Relaxed crystal structures

Al2TiO5 (C2/c), relaxed in HSE06:
{"group": "C2/c", "cell": {"a": 9.536, "b": 4.898, "c": 6.862, "beta": 111.27}, "sites": [["Ti", "4a", 0, 0, 0], ["Al", "8f", 0.1305, 0.4914, 0.2176], ["O", "4e", 0, 0.7937, 0.25], ["O", "8f", 0.9175, 0.3439, 0.0548], ["O", "8f", 0.8089, 0.8438, 0.8411]]}

Al2TiO5 (Pnnm), relaxed in HSE06:
{"group": "Pnnm", "cell": {"a": 7.835, "b": 8.203, "c": 5.808}, "sites": [["Al", "4e", 0, 0, 0.2481], ["Al", "4g", 0.3701, 0.135, 0.5], ["Ti", "4g", 0.241, 0.2379, 0], ["O", "4g", 0.4394, 0.3585, 0.5], ["O", "4g", 0.4316, 0.3629, 0], ["O", "4g", 0.0976, 0.4043, 0], ["O", "8h", 0.2262, 0.1164, 0.2599]]}

Al2TiO5 (Pbam), relaxed in HSE06:
{"group": "Pbam", "cell": {"a": 7.726, "b": 7.913, "c": 2.988}, "sites": [["Ti", "2a", 0, 0, 0], ["Al", "4h", 0.1401, 0.3393, 0.5], ["O", "4h", 0.3594, 0.4195, 0.5], ["O", "2d", 0, 0.5, 0.5], ["O", "4g", 0.1253, 0.216, 0]]}

Al2TiO5 (Cm), relaxed in HSE06:
{"group": "Im", "cell": {"a": 6.854, "b": 3.73, "c": 6.131, "beta": 89.44}, "sites": [["Al", "2a", 0, 0, 0], ["Ti", "2a", 0.8284, 0, 0.4395], ["Al", "2a", 0.2091, 0, 0.5691], ["O", "2a", 0.4905, 0, 0.5029], ["O", "2a", 0.2568, 0, 0.8987], ["O", "2a", 0.7477, 0, 0.1012], ["O", "2a", 0.0703, 0, 0.3118], ["O", "2a", 0.9466, 0, 0.6931]]}

Al2TiO5 (Cc), relaxed in HSE06:
{"group": "Cc", "cell": {"a": 9.783, "b": 4.811, "c": 6.775, "beta": 111.3}, "sites": [["Al", "4a", 0, 0.0052, 0], ["Ti", "4a", 0.1414, 0.4976, 0.2277], ["Al", "4a", 0.8732, 0.4955, 0.7707], ["O", "4a", 0.9986, 0.8051, 0.2464], ["O", "4a", 0.9177, 0.3396, 0.0463], ["O", "4a", 0.0836, 0.668, 0.9456], ["O", "4a", 0.8175, 0.8388, 0.8417], ["O", "4a", 0.1896, 0.1547, 0.1497]]}

Al2TiO5 (P-1), relaxed in HSE06:
{"group": "P-1", "cell": {"a": 5.426, "b": 5.458, "c": 6.773, "alpha": 108.81, "beta": 109.01, "gamma": 52.52}, "sites": [["Al", "1a", 0, 0, 0], ["Al", "1b", 0, 0, 0.5], ["Ti", "2i", 0.6451, 0.6384, 0.2288], ["Al", "2i", 0.3711, 0.3784, 0.2772], ["O", "2i", 0.1925, 0.8023, 0.2481], ["O", "2i", 0.5817, 0.2524, 0.0529], ["O", "2i", 0.7455, 0.4193, 0.4506], ["O", "2i", 0.0379, 0.3416, 0.1555], ["O", "2i", 0.6542, 0.9793, 0.3478]]}
